Relaxed surfaces of CdPo (F-43m)

Miller indices refer to the conventional cell with roughly a = 6.7 Å. A slab's termination, or an adsorbate's site, needn't be the most stable one. Unless it was free, the lattice is the bulk crystal's, which may come from another functional.

A (100) slab (10 Cd and 10 Po atoms), relaxed in r2SCAN:
20
Lattice="6.7521 0 0 0 6.7521 0 0 0 31.2603" pbc="T T F"
Cd 0 0 8.813
Po 1.934 1.93 8.813
Po 4.818 4.823 8.813
Cd 3.376 0 10.55
Cd 0 3.376 10.538
Po 5.094 1.665 12.256
Po 1.658 5.087 12.256
Cd 3.376 3.376 13.898
Cd 0 0 13.985
Po 1.72 1.688 15.63
Po 5.032 5.064 15.63
Cd 0 3.376 17.275
Cd 3.376 0 17.362
Po 5.094 1.711 19.005
Po 1.658 5.041 19.005
Cd 0 0 20.722
Cd 3.376 3.376 20.71
Po 1.934 1.446 22.447
Cd 0 3.376 22.447
Po 4.818 5.306 22.447

A (100) slab (5 Cd and 5 Po atoms), relaxed in r2SCAN with the first 4 atoms held:
10
Lattice="4.7745 0 0 0 4.7745 0 0 0 29.5723" pbc="T T F"
Cd 0 0 12.254
Po 0 2.387 13.942
Cd 2.387 2.387 15.63
Po 2.387 0 17.318
Po 0 2.387 7.228
Cd 2.387 2.387 8.839
Po 2.387 0 10.615
Cd 0 0 18.968
Po 0 2.387 20.747
Cd 2.387 2.387 22.41

A (110) slab (7 Cd and 7 Po atoms), relaxed in r2SCAN:
14
Lattice="4.7745 0 0 0 6.7521 0 0 0 28.7034" pbc="T T F"
Po 2.387 1.76 6.956
Cd 0 0.429 7.838
Cd 2.387 3.239 9.442
Po 0 4.948 9.637
Po 2.387 1.633 11.929
Cd 0 6.684 11.998
Cd 2.387 3.281 14.352
Po 0 4.975 14.352
Cd 0 6.684 16.705
Po 2.387 1.633 16.775
Po 0 4.948 19.066
Cd 2.387 3.239 19.262
Cd 0 0.429 20.865
Po 2.387 1.76 21.748

A (331) slab (10 Cd and 10 Po atoms), relaxed in r2SCAN with the first 8 atoms held:
20
Lattice="4.7745 0 0 2.3872 10.4057 0 0 0 28.7087" pbc="T T F"
Po 2.387 2.738 11.837
Cd 4.774 1.095 12.224
Po 4.774 6.572 13.386
Cd 2.387 4.929 13.773
Po 0 0 14.935
Cd 4.774 8.763 15.322
Po 2.387 3.834 16.484
Cd 4.774 2.191 16.872
Po 2.387 1.721 7.1
Cd 4.774 0.648 8.23
Po 4.774 5.508 8.491
Cd 2.387 3.929 9.033
Cd 4.774 7.478 10.508
Po 2.387 9.207 10.454
Po 4.774 7.493 18.001
Cd 2.387 5.857 18.573
Cd 4.774 9.986 19.278
Po 4.774 1.119 19.709
Cd 4.774 3.753 20.89
Po 2.387 5.208 21.422

A (211) slab (22 Cd and 22 Po atoms), relaxed in r2SCAN with the first 16 atoms held:
44
Lattice="9.549 0 0 0 11.695 0 0 0 29.541" pbc="T T F"
Po 0 4.873 12.703
Po 4.774 4.873 12.703
Cd 0 7.797 12.703
Cd 4.774 7.797 12.703
Po 2.387 0.975 14.081
Po 7.162 0.975 14.081
Cd 2.387 3.898 14.081
Cd 7.162 3.898 14.081
Cd 0 0 15.46
Cd 4.774 0 15.46
Po 0 8.771 15.46
Po 4.774 8.771 15.46
Po 2.387 4.873 16.838
Po 7.162 4.873 16.838
Cd 2.387 7.797 16.838
Cd 7.162 7.797 16.838
Po 0.006 8.529 7.06
Po 2.46 4.703 8.323
Po 7.09 4.701 8.323
Cd 0.001 10.817 8.555
Cd 1.905 7.37 8.982
Cd 7.65 7.369 8.971
Po 4.774 0.943 9.562
Cd 0.001 4.206 9.773
Cd 4.774 3.873 9.95
Po 9.546 1.209 10.322
Cd 2.639 0.208 11.293
Cd 6.909 0.192 11.288
Po 2.392 8.889 11.366
Po 7.157 8.881 11.36
Po 0.147 1.014 18.196
Po 4.66 1.013 18.21
Cd 4.792 3.979 18.319
Cd 9.53 3.98 18.322
Cd 7.181 11.563 18.877
Po 2.389 8.94 19.541
Po 7.158 8.766 19.641
Cd 2.422 0.262 20.042
Cd 0.133 7.339 20.236
Cd 4.634 7.33 20.24
Po 5.018 4.706 21.116
Po 9.308 4.716 21.116
Cd 2.389 3.611 21.589
Po 2.305 1.02 22.685
